Relaxed structures from a DFT study of NH2 adsorbed on Mo(110) precovered with 1.7 PhEt per nm²

They can include metastable forms and reference structures, such as a clean host or a free molecule. Learned potentials proposed many of the starting structures, and made any amorphous part.

A slab (C24H32Mo100N), relaxed in rev-vdW-DF2 with the first 50 atoms held:
157
Lattice="13.6343 0 0 -4.5448 12.8545 0 0 0 25" pbc="T T F"
Mo 0 0 6
Mo 2.727 0 6
Mo 5.454 0 6
Mo 8.181 0 6
Mo 10.907 0 6
Mo -0.909 2.571 6
Mo 1.818 2.571 6
Mo 4.545 2.571 6
Mo 7.272 2.571 6
Mo 9.998 2.571 6
Mo -1.818 5.142 6
Mo 0.909 5.142 6
Mo 3.636 5.142 6
Mo 6.363 5.142 6
Mo 9.089 5.142 6
Mo -2.727 7.713 6
Mo 0 7.713 6
Mo 2.727 7.713 6
Mo 5.454 7.713 6
Mo 8.181 7.713 6
Mo -3.636 10.284 6
Mo -0.909 10.284 6
Mo 1.818 10.284 6
Mo 4.545 10.284 6
Mo 7.272 10.284 6
Mo 0.909 1.286 8.226
Mo 3.636 1.286 8.226
Mo 6.363 1.286 8.226
Mo 9.089 1.286 8.226
Mo 11.816 1.286 8.226
Mo 0 3.856 8.226
Mo 2.727 3.856 8.226
Mo 5.454 3.856 8.226
Mo 8.181 3.856 8.226
Mo 10.907 3.856 8.226
Mo -0.909 6.427 8.226
Mo 1.818 6.427 8.226
Mo 4.545 6.427 8.226
Mo 7.272 6.427 8.226
Mo 9.999 6.427 8.226
Mo -1.818 8.998 8.226
Mo 0.909 8.998 8.226
Mo 3.636 8.998 8.226
Mo 6.363 8.998 8.226
Mo 9.089 8.998 8.226
Mo -2.727 11.569 8.226
Mo 0 11.569 8.226
Mo 2.727 11.569 8.226
Mo 5.454 11.569 8.226
Mo 8.181 11.569 8.226
Mo 2.74 0.002 10.439
Mo 0.917 5.131 10.436
Mo 2.739 7.713 10.445
Mo 8.186 7.705 10.438
Mo -3.626 10.284 10.436
Mo 1.818 10.266 10.449
Mo 3.646 12.851 10.436
Mo 10.898 0.02 10.451
Mo 1.802 2.569 10.465
Mo 4.516 2.584 10.454
Mo 7.27 2.572 10.474
Mo 10.002 2.589 10.46
Mo 12.723 2.553 10.453
Mo -1.802 5.131 10.462
Mo 3.635 5.145 10.463
Mo 6.381 5.127 10.465
Mo 9.114 5.14 10.452
Mo 0 7.714 10.478
Mo 5.456 7.706 10.454
Mo 10.892 7.719 10.453
Mo -0.911 10.293 10.461
Mo 4.527 10.283 10.454
Mo 7.267 10.291 10.474
Mo 0.92 12.838 10.466
Mo -4.527 12.852 10.47
Mo 7.296 6.467 12.543
Mo 0.934 1.276 12.589
Mo 3.643 1.258 12.572
Mo 6.306 1.275 12.554
Mo 11.828 1.283 12.579
Mo 10.884 3.861 12.589
Mo -0.925 6.434 12.58
Mo 4.577 6.417 12.577
Mo 10.02 6.407 12.59
Mo 0.932 9.002 12.572
Mo 3.656 8.987 12.585
Mo 6.363 8.974 12.571
Mo 0.004 11.539 12.588
Mo 8.159 11.577 12.576
Mo 9.086 1.269 12.687
Mo 0.02 3.846 12.683
Mo 2.787 3.825 12.742
Mo 8.196 3.841 12.68
Mo 5.507 3.893 12.69
Mo 1.841 6.399 12.689
Mo 9.107 9 12.693
Mo -2.713 11.549 12.686
Mo 5.488 11.535 12.748
Mo 2.74 11.576 12.699
Mo -1.788 8.969 12.758
N 6.849 3.905 14.406
C 7.501 0.459 14.583
C 0.261 5.648 14.58
C 9.22 10.664 14.597
H 6.599 1.059 14.844
H -0.625 6.275 14.838
C 10.279 8.453 14.826
C 3.972 11.077 14.804
C 9.95 0.267 14.863
C 8.787 1.103 14.866
C 1.238 3.392 14.88
C 2.57 3.967 14.934
C 0.073 4.222 14.867
C 2.699 5.413 14.857
C 1.556 6.29 14.866
C -2.039 9.069 14.944
C 9.062 9.229 14.87
C -1.959 10.517 14.909
C -3.135 11.328 14.867
H 8.328 11.281 14.852
C 5.3 11.674 14.924
C 2.766 11.879 14.865
H 6.806 4.757 14.972
H 6.892 3.112 15.053
H 10.897 0.707 15.199
H 1.131 2.356 15.222
H 3.654 5.837 15.195
H 10.206 7.404 15.151
H 0.903 8.307 15.217
H 6.939 9.128 15.243
H 3.889 10.039 15.159
H 8.834 2.083 15.344
H -0.851 3.876 15.334
H -1.035 10.968 15.278
H -3.126 12.311 15.342
H 3.372 3.394 15.405
H -1.252 8.519 15.464
H 6.074 11.117 15.456
H 0.743 12.062 15.512
H 7.817 7.634 15.568
H 2.607 8.008 15.585
H 1.391 10.414 15.628
C 1.597 7.568 15.671
C 7.883 8.732 15.675
C 1.641 11.476 15.79
C 1.233 7.363 17.148
C 7.976 9.118 17.158
H 0.217 6.951 17.253
H 8.012 10.212 17.28
C 1.978 11.718 17.267
H 2.216 12.778 17.45
H 1.931 6.659 17.626
H 8.887 8.7 17.613
H 2.853 11.122 17.572
H 1.273 8.315 17.701
H 7.107 8.742 17.719
H 1.134 11.441 17.917

A slab (C24H32Mo100N), relaxed in rev-vdW-DF2 with the first 50 atoms held:
157
Lattice="13.6343 0 0 -4.5448 12.8545 0 0 0 25" pbc="T T F"
Mo 0 0 6
Mo 2.727 0 6
Mo 5.454 0 6
Mo 8.181 0 6
Mo 10.907 0 6
Mo -0.909 2.571 6
Mo 1.818 2.571 6
Mo 4.545 2.571 6
Mo 7.272 2.571 6
Mo 9.998 2.571 6
Mo -1.818 5.142 6
Mo 0.909 5.142 6
Mo 3.636 5.142 6
Mo 6.363 5.142 6
Mo 9.089 5.142 6
Mo -2.727 7.713 6
Mo 0 7.713 6
Mo 2.727 7.713 6
Mo 5.454 7.713 6
Mo 8.181 7.713 6
Mo -3.636 10.284 6
Mo -0.909 10.284 6
Mo 1.818 10.284 6
Mo 4.545 10.284 6
Mo 7.272 10.284 6
Mo 0.909 1.286 8.226
Mo 3.636 1.286 8.226
Mo 6.363 1.286 8.226
Mo 9.089 1.286 8.226
Mo 11.816 1.286 8.226
Mo 0 3.856 8.226
Mo 2.727 3.856 8.226
Mo 5.454 3.856 8.226
Mo 8.181 3.856 8.226
Mo 10.907 3.856 8.226
Mo -0.909 6.427 8.226
Mo 1.818 6.427 8.226
Mo 4.545 6.427 8.226
Mo 7.272 6.427 8.226
Mo 9.999 6.427 8.226
Mo -1.818 8.998 8.226
Mo 0.909 8.998 8.226
Mo 3.636 8.998 8.226
Mo 6.363 8.998 8.226
Mo 9.089 8.998 8.226
Mo -2.727 11.569 8.226
Mo 0 11.569 8.226
Mo 2.727 11.569 8.226
Mo 5.454 11.569 8.226
Mo 8.181 11.569 8.226
Mo 4.567 2.575 10.445
Mo 9.999 2.562 10.438
Mo -1.82 5.148 10.432
Mo 3.629 5.136 10.449
Mo 5.462 7.706 10.446
Mo -0.927 10.285 10.45
Mo 7.287 10.288 10.448
Mo 10 10.267 10.447
Mo -1.815 12.845 10.432
Mo 3.638 12.842 10.44
Mo 5.449 0.017 10.465
Mo 1.837 2.561 10.453
Mo 7.284 2.556 10.469
Mo 12.709 2.587 10.455
Mo 0.904 5.144 10.469
Mo 6.341 5.145 10.456
Mo 9.085 5.144 10.478
Mo -2.714 7.697 10.466
Mo 0.019 7.702 10.459
Mo 2.753 7.706 10.46
Mo 8.181 7.727 10.458
Mo 1.803 10.299 10.457
Mo 4.566 10.272 10.473
Mo 6.35 12.853 10.459
Mo 9.082 12.853 10.477
Mo 0.899 1.311 12.577
Mo 6.383 1.255 12.596
Mo 0.009 3.806 12.556
Mo 5.467 3.844 12.573
Mo 2.719 3.859 12.574
Mo 8.157 3.874 12.576
Mo 10.048 6.43 12.58
Mo -1.774 8.989 12.583
Mo 0.932 9.021 12.552
Mo 3.588 9.021 12.6
Mo 9.11 8.987 12.585
Mo 8.187 11.545 12.567
Mo 2.758 11.568 12.575
Mo 5.467 11.551 12.583
Mo 3.641 1.278 12.683
Mo 9.115 1.292 12.696
Mo 10.917 3.844 12.686
Mo 1.809 6.371 12.67
Mo 4.539 6.435 12.692
Mo 7.312 6.403 12.748
Mo -0.883 6.465 12.673
Mo 6.366 8.973 12.698
Mo -2.697 11.556 12.685
Mo 0.028 11.551 12.746
Mo 11.839 1.246 12.752
N 0.467 6.409 14.392
C 2.082 0.566 14.575
C 9.35 3.122 14.587
C 4.757 8.161 14.583
C 4.523 0.346 14.82
H 1.201 1.202 14.829
C 11.791 2.904 14.846
H 8.461 3.747 14.84
C 7.205 7.961 14.831
H 3.867 8.787 14.841
C 10.343 0.877 14.905
C 3.371 1.22 14.857
C 11.672 1.456 14.943
C 9.172 1.698 14.879
C 10.641 3.773 14.867
C 5.76 5.924 14.876
C 7.086 6.512 14.93
C 4.585 6.738 14.879
C 6.045 8.825 14.863
C -1.476 11.172 14.913
C -0.148 11.753 14.938
C -2.645 11.993 14.866
H 0.539 5.584 14.998
H 0.412 7.242 14.988
H 5.479 0.775 15.159
H -0.888 3.332 15.183
H 5.67 4.882 15.209
H 9.984 5.793 15.235
H 8.152 8.39 15.189
H 2.668 3.211 15.279
H 3.662 6.375 15.338
H -1.577 10.14 15.263
H -3.568 11.645 15.335
H 5.698 12.705 15.264
H 12.469 0.895 15.439
H 8.254 1.346 15.355
H 7.878 5.96 15.441
H 0.662 11.191 15.407
H 5.223 10.702 15.458
H 4.397 2.952 15.585
H 11.682 5.499 15.594
H 6.991 10.597 15.625
C 3.402 2.482 15.689
C 10.679 5.048 15.679
C 6.05 10.035 15.77
C 3.093 2.223 17.17
C 10.32 4.821 17.154
C 5.877 9.661 17.248
H 2.09 1.786 17.293
H 9.307 4.401 17.257
H 4.933 9.117 17.408
H 3.821 1.519 17.604
H 11.022 4.113 17.621
H 6.699 9.013 17.587
H 10.356 5.765 17.719
H 3.131 3.157 17.752
H 5.864 10.559 17.885

A slab (C24H32Mo100N), relaxed in rev-vdW-DF2 with the first 50 atoms held:
157
Lattice="13.6343 0 0 -4.5448 12.8545 0 0 0 25" pbc="T T F"
Mo 0 0 6
Mo 2.727 0 6
Mo 5.454 0 6
Mo 8.181 0 6
Mo 10.907 0 6
Mo -0.909 2.571 6
Mo 1.818 2.571 6
Mo 4.545 2.571 6
Mo 7.272 2.571 6
Mo 9.998 2.571 6
Mo -1.818 5.142 6
Mo 0.909 5.142 6
Mo 3.636 5.142 6
Mo 6.363 5.142 6
Mo 9.089 5.142 6
Mo -2.727 7.713 6
Mo 0 7.713 6
Mo 2.727 7.713 6
Mo 5.454 7.713 6
Mo 8.181 7.713 6
Mo -3.636 10.284 6
Mo -0.909 10.284 6
Mo 1.818 10.284 6
Mo 4.545 10.284 6
Mo 7.272 10.284 6
Mo 0.909 1.286 8.226
Mo 3.636 1.286 8.226
Mo 6.363 1.286 8.226
Mo 9.089 1.286 8.226
Mo 11.816 1.286 8.226
Mo 0 3.856 8.226
Mo 2.727 3.856 8.226
Mo 5.454 3.856 8.226
Mo 8.181 3.856 8.226
Mo 10.907 3.856 8.226
Mo -0.909 6.427 8.226
Mo 1.818 6.427 8.226
Mo 4.545 6.427 8.226
Mo 7.272 6.427 8.226
Mo 9.999 6.427 8.226
Mo -1.818 8.998 8.226
Mo 0.909 8.998 8.226
Mo 3.636 8.998 8.226
Mo 6.363 8.998 8.226
Mo 9.089 8.998 8.226
Mo -2.727 11.569 8.226
Mo 0 11.569 8.226
Mo 2.727 11.569 8.226
Mo 5.454 11.569 8.226
Mo 8.181 11.569 8.226
Mo 2.74 0.004 10.443
Mo 0.922 5.138 10.434
Mo 2.739 7.712 10.448
Mo 8.186 7.706 10.438
Mo -3.625 10.284 10.436
Mo 1.819 10.264 10.45
Mo 3.646 12.851 10.435
Mo 10.899 0.019 10.451
Mo 1.802 2.568 10.462
Mo 4.514 2.586 10.459
Mo 7.269 2.573 10.474
Mo 10.002 2.588 10.457
Mo 12.723 2.552 10.45
Mo -1.803 5.133 10.458
Mo 3.634 5.146 10.46
Mo 6.381 5.127 10.465
Mo 9.114 5.14 10.45
Mo 0 7.717 10.479
Mo 5.455 7.707 10.456
Mo 10.893 7.72 10.453
Mo -0.912 10.294 10.46
Mo 4.528 10.283 10.452
Mo 7.268 10.29 10.475
Mo 0.919 12.838 10.466
Mo -4.526 12.85 10.47
Mo 7.295 6.469 12.543
Mo 0.937 1.283 12.595
Mo 3.651 1.261 12.579
Mo 6.308 1.272 12.554
Mo 11.825 1.282 12.573
Mo 10.879 3.856 12.59
Mo -0.93 6.425 12.583
Mo 4.574 6.414 12.574
Mo 10.02 6.405 12.588
Mo 0.934 8.997 12.569
Mo 3.651 8.983 12.594
Mo 6.362 8.974 12.571
Mo 0.005 11.539 12.586
Mo 8.161 11.576 12.577
Mo 9.085 1.264 12.687
Mo 8.2 3.838 12.674
Mo 0.007 3.85 12.663
Mo 5.508 3.897 12.691
Mo 1.842 6.39 12.698
Mo 9.113 9 12.695
Mo 5.489 11.533 12.746
Mo -2.712 11.553 12.687
Mo 2.742 11.572 12.696
Mo 2.778 3.832 12.754
Mo -1.783 8.97 12.755
N 6.867 3.903 14.4
C 7.486 0.433 14.585
C 0.192 5.551 14.621
C 9.228 10.664 14.597
C 1.189 3.288 14.747
H 6.582 1.03 14.848
C 0.013 4.12 14.84
C 10.294 8.455 14.832
C 3.969 11.055 14.797
C 9.936 0.25 14.87
C 8.77 1.081 14.867
C 2.545 3.841 14.925
C 2.643 5.3 14.886
H -0.69 6.177 14.88
C 1.494 6.16 14.88
C -2.026 9.073 14.943
C 9.075 9.228 14.872
C -1.949 10.521 14.905
C -3.128 11.331 14.868
H 8.335 11.278 14.856
C 5.294 11.657 14.924
C 2.76 11.851 14.861
H 6.917 3.108 15.045
H 6.83 4.754 14.97
H 1.075 2.24 15.074
H 3.886 10.013 15.144
H 10.881 0.694 15.21
H 3.588 5.724 15.244
H 10.222 7.406 15.156
H 6.951 9.12 15.24
H 8.813 2.06 15.348
H -0.892 3.744 15.322
H -1.027 10.975 15.272
H -3.121 12.311 15.349
H 1.555 7.14 15.36
H -1.226 8.524 15.446
H 3.518 2.013 15.503
H 6.07 11.101 15.454
H 0.722 11.985 15.471
H 7.833 7.631 15.57
H 1.418 10.355 15.62
H 4.518 3.456 15.679
C 7.895 8.729 15.676
C 3.494 3.074 15.825
C 1.632 11.429 15.772
C 7.982 9.119 17.157
C 3.101 3.162 17.306
H 8.015 10.213 17.278
C 1.934 11.707 17.251
H 2.125 12.779 17.418
H 2.09 2.76 17.473
H 8.893 8.705 17.616
H 2.825 11.153 17.58
H 3.105 4.208 17.651
H 7.113 8.741 17.717
H 3.801 2.592 17.936
H 1.089 11.409 17.891

A slab (C24H32Mo100N), relaxed in rev-vdW-DF2 with the first 50 atoms held:
157
Lattice="13.6343 0 0 -4.5448 12.8545 0 0 0 25" pbc="T T F"
Mo 0 0 6
Mo 2.727 0 6
Mo 5.454 0 6
Mo 8.181 0 6
Mo 10.907 0 6
Mo -0.909 2.571 6
Mo 1.818 2.571 6
Mo 4.545 2.571 6
Mo 7.272 2.571 6
Mo 9.998 2.571 6
Mo -1.818 5.142 6
Mo 0.909 5.142 6
Mo 3.636 5.142 6
Mo 6.363 5.142 6
Mo 9.089 5.142 6
Mo -2.727 7.713 6
Mo 0 7.713 6
Mo 2.727 7.713 6
Mo 5.454 7.713 6
Mo 8.181 7.713 6
Mo -3.636 10.284 6
Mo -0.909 10.284 6
Mo 1.818 10.284 6
Mo 4.545 10.284 6
Mo 7.272 10.284 6
Mo 0.909 1.286 8.226
Mo 3.636 1.286 8.226
Mo 6.363 1.286 8.226
Mo 9.089 1.286 8.226
Mo 11.816 1.286 8.226
Mo 0 3.856 8.226
Mo 2.727 3.856 8.226
Mo 5.454 3.856 8.226
Mo 8.181 3.856 8.226
Mo 10.907 3.856 8.226
Mo -0.909 6.427 8.226
Mo 1.818 6.427 8.226
Mo 4.545 6.427 8.226
Mo 7.272 6.427 8.226
Mo 9.999 6.427 8.226
Mo -1.818 8.998 8.226
Mo 0.909 8.998 8.226
Mo 3.636 8.998 8.226
Mo 6.363 8.998 8.226
Mo 9.089 8.998 8.226
Mo -2.727 11.569 8.226
Mo 0 11.569 8.226
Mo 2.727 11.569 8.226
Mo 5.454 11.569 8.226
Mo 8.181 11.569 8.226
Mo 10.913 0 10.436
Mo -0.901 2.568 10.447
Mo 7.271 2.583 10.444
Mo 6.374 5.146 10.437
Mo 9.092 5.126 10.444
Mo -2.718 7.711 10.429
Mo 2.727 7.714 10.425
Mo -0.89 10.282 10.444
Mo 4.549 10.278 10.433
Mo 5.423 0.005 10.455
Mo 8.174 0.003 10.471
Mo 1.842 2.552 10.465
Mo 4.542 2.578 10.464
Mo 10.006 2.568 10.462
Mo 0.914 5.145 10.474
Mo 3.636 5.141 10.493
Mo 11.8 5.147 10.453
Mo 0.009 7.726 10.46
Mo 5.444 7.714 10.459
Mo 8.178 7.714 10.476
Mo -3.618 10.278 10.463
Mo 1.825 10.27 10.466
Mo 7.262 10.301 10.451
Mo -1.821 12.839 10.458
Mo 9.09 12.846 10.458
Mo -0.016 3.792 12.549
Mo 4.601 6.433 12.544
Mo 0.884 1.272 12.596
Mo 9.126 1.294 12.578
Mo 11.814 1.268 12.578
Mo 8.197 3.84 12.57
Mo 10.933 3.842 12.598
Mo 1.802 6.437 12.635
Mo 7.281 6.394 12.571
Mo 0.932 8.97 12.587
Mo 9.067 9.012 12.579
Mo -2.729 11.564 12.568
Mo 0.024 11.558 12.587
Mo 2.724 11.581 12.562
Mo 8.194 11.561 12.589
Mo 3.599 1.3 12.741
Mo 6.398 1.273 12.728
Mo 5.47 3.825 12.667
Mo -0.881 6.396 12.738
Mo 10.016 6.42 12.683
Mo -1.797 8.977 12.675
Mo 3.662 8.998 12.672
Mo 5.464 11.55 12.696
Mo 2.713 3.866 12.757
Mo 6.399 8.973 12.754
N 2.255 5.31 14.385
C 10.156 8.117 14.582
C 3.908 10.855 14.596
C 4.919 0.551 14.672
C 3.65 2.651 14.786
C 11.196 5.896 14.812
H 9.269 8.743 14.839
C 6.345 10.595 14.836
C 3.645 1.207 14.932
C 6.186 1.265 14.887
C 6.144 2.717 14.866
C 4.896 3.428 14.864
C -1.115 6.503 14.921
C 9.984 6.682 14.855
C -1.024 7.953 14.889
C 4.865 8.589 14.901
C -2.195 8.771 14.861
C 6.204 9.148 14.942
C 3.709 9.427 14.865
H 3.03 11.487 14.855
C 5.208 11.485 14.874
H 0.4 12.329 14.938
H 0.73 1.107 14.997
H 1.445 5.11 14.981
H 3.045 5.528 15.003
H 11.119 4.851 15.147
H 2.755 3.141 15.18
H 7.032 3.239 15.238
H 7.857 6.587 15.222
H -0.089 8.398 15.247
H 7.307 11.012 15.168
H 9.138 0.664 15.252
H 4.753 7.558 15.255
H 2.778 9.085 15.322
H -2.182 9.755 15.336
H 6.985 0.774 15.446
H 4.873 4.397 15.374
H -0.342 5.951 15.462
H 6.984 8.586 15.458
H -1.962 12.29 15.484
H 10.839 0.337 15.575
H 8.741 5.095 15.568
C 8.801 6.194 15.662
C 5.283 12.761 15.682
C 2.664 0.483 15.836
C 1.273 1.084 15.967
H 1.292 2.114 16.356
H 0.652 0.478 16.645
H 3.118 0.434 16.848
C 8.884 6.596 17.141
C 4.951 12.542 17.164
H 8.916 7.691 17.253
H 3.932 12.142 17.289
H 9.796 6.186 17.603
H 5.649 11.821 17.617
H 9.562 0.631 17.727
H 8.015 6.222 17.703

A slab (C24H30Mo100), relaxed in rev-vdW-DF2 with the first 50 atoms held:
154
Lattice="13.6343 0 0 -4.5448 12.8545 0 0 0 25" pbc="T T F"
Mo 0 0 6
Mo 2.727 0 6
Mo 5.454 0 6
Mo 8.181 0 6
Mo 10.907 0 6
Mo -0.909 2.571 6
Mo 1.818 2.571 6
Mo 4.545 2.571 6
Mo 7.272 2.571 6
Mo 9.998 2.571 6
Mo -1.818 5.142 6
Mo 0.909 5.142 6
Mo 3.636 5.142 6
Mo 6.363 5.142 6
Mo 9.089 5.142 6
Mo -2.727 7.713 6
Mo 0 7.713 6
Mo 2.727 7.713 6
Mo 5.454 7.713 6
Mo 8.181 7.713 6
Mo -3.636 10.284 6
Mo -0.909 10.284 6
Mo 1.818 10.284 6
Mo 4.545 10.284 6
Mo 7.272 10.284 6
Mo 0.909 1.286 8.226
Mo 3.636 1.286 8.226
Mo 6.363 1.286 8.226
Mo 9.089 1.286 8.226
Mo 11.816 1.286 8.226
Mo 0 3.856 8.226
Mo 2.727 3.856 8.226
Mo 5.454 3.856 8.226
Mo 8.181 3.856 8.226
Mo 10.907 3.856 8.226
Mo -0.909 6.427 8.226
Mo 1.818 6.427 8.226
Mo 4.545 6.427 8.226
Mo 7.272 6.427 8.226
Mo 9.999 6.427 8.226
Mo -1.818 8.998 8.226
Mo 0.909 8.998 8.226
Mo 3.636 8.998 8.226
Mo 6.363 8.998 8.226
Mo 9.089 8.998 8.226
Mo -2.727 11.569 8.226
Mo 0 11.569 8.226
Mo 2.727 11.569 8.226
Mo 5.454 11.569 8.226
Mo 8.181 11.569 8.226
Mo 2.741 0.001 10.438
Mo 10.011 2.58 10.45
Mo 12.728 2.551 10.45
Mo 0.914 5.134 10.435
Mo 2.742 7.716 10.448
Mo 8.185 7.707 10.432
Mo -3.625 10.285 10.438
Mo 1.816 10.269 10.448
Mo 3.642 12.85 10.444
Mo 10.899 0.018 10.452
Mo 1.804 2.569 10.462
Mo 4.526 2.581 10.455
Mo 7.279 2.56 10.461
Mo -1.807 5.13 10.462
Mo 6.37 5.136 10.45
Mo 9.098 5.14 10.459
Mo 3.63 5.156 10.462
Mo -0.002 7.716 10.479
Mo 5.462 7.705 10.464
Mo 10.889 7.72 10.453
Mo -0.912 10.295 10.462
Mo 4.529 10.281 10.458
Mo 7.268 10.287 10.475
Mo 0.924 12.84 10.472
Mo -4.526 12.85 10.469
Mo 0.939 1.273 12.586
Mo 3.65 1.265 12.574
Mo 6.323 1.332 12.605
Mo 11.831 1.281 12.581
Mo 5.5 3.849 12.595
Mo 8.183 3.867 12.59
Mo 10.9 3.855 12.58
Mo -0.935 6.439 12.582
Mo 4.572 6.398 12.594
Mo 7.282 6.418 12.582
Mo 10.01 6.41 12.592
Mo 0.931 9.005 12.571
Mo 3.654 8.986 12.579
Mo 6.37 8.961 12.576
Mo 0.016 11.558 12.588
Mo 8.154 11.58 12.575
Mo 9.092 1.274 12.683
Mo 0.018 3.848 12.681
Mo 2.765 3.825 12.741
Mo 1.837 6.402 12.684
Mo 9.103 8.991 12.688
Mo -2.718 11.545 12.691
Mo 5.487 11.538 12.748
Mo 2.743 11.581 12.697
Mo -1.782 8.978 12.757
C 7.524 0.518 14.583
C 0.262 5.666 14.578
C 9.22 10.675 14.589
H 6.644 1.157 14.842
C 2.701 5.432 14.849
H -0.625 6.293 14.834
C 10.256 8.456 14.839
C 3.971 11.127 14.831
H 8.331 11.3 14.838
C 9.967 0.306 14.877
C 8.812 1.147 14.873
C 1.239 3.412 14.888
C 2.57 3.986 14.934
C 0.074 4.24 14.866
C 1.557 6.309 14.861
C -2.058 9.063 14.948
C 9.048 9.242 14.868
C -1.965 10.508 14.922
C -3.133 11.329 14.872
C 5.302 11.714 14.932
C 2.773 11.94 14.864
H 10.921 0.737 15.206
H 1.133 2.376 15.233
H 3.658 5.854 15.187
H 10.174 7.409 15.167
H 0.908 8.333 15.193
H 6.914 9.15 15.187
H 3.879 10.094 15.193
H 8.853 2.144 15.313
H -0.85 3.896 15.334
H -1.037 10.952 15.29
H -3.119 12.314 15.344
H 3.376 3.414 15.399
H 6.08 11.148 15.448
H -1.271 8.504 15.459
H 0.736 12.127 15.472
H 7.78 7.657 15.552
H 2.612 8.031 15.564
C 7.848 8.755 15.647
H 1.388 10.481 15.62
C 1.601 7.595 15.654
C 1.63 11.546 15.773
C 1.235 7.405 17.133
C 7.899 9.158 17.127
H 0.218 6.996 17.241
H 7.937 10.253 17.24
C 1.94 11.808 17.253
H 6.714 0.016 17.427
H 1.931 6.704 17.618
H 8.794 8.741 17.612
H 2.811 11.22 17.581
H 1.277 8.362 17.675
H 7.013 8.79 17.666
H 1.085 11.535 17.89
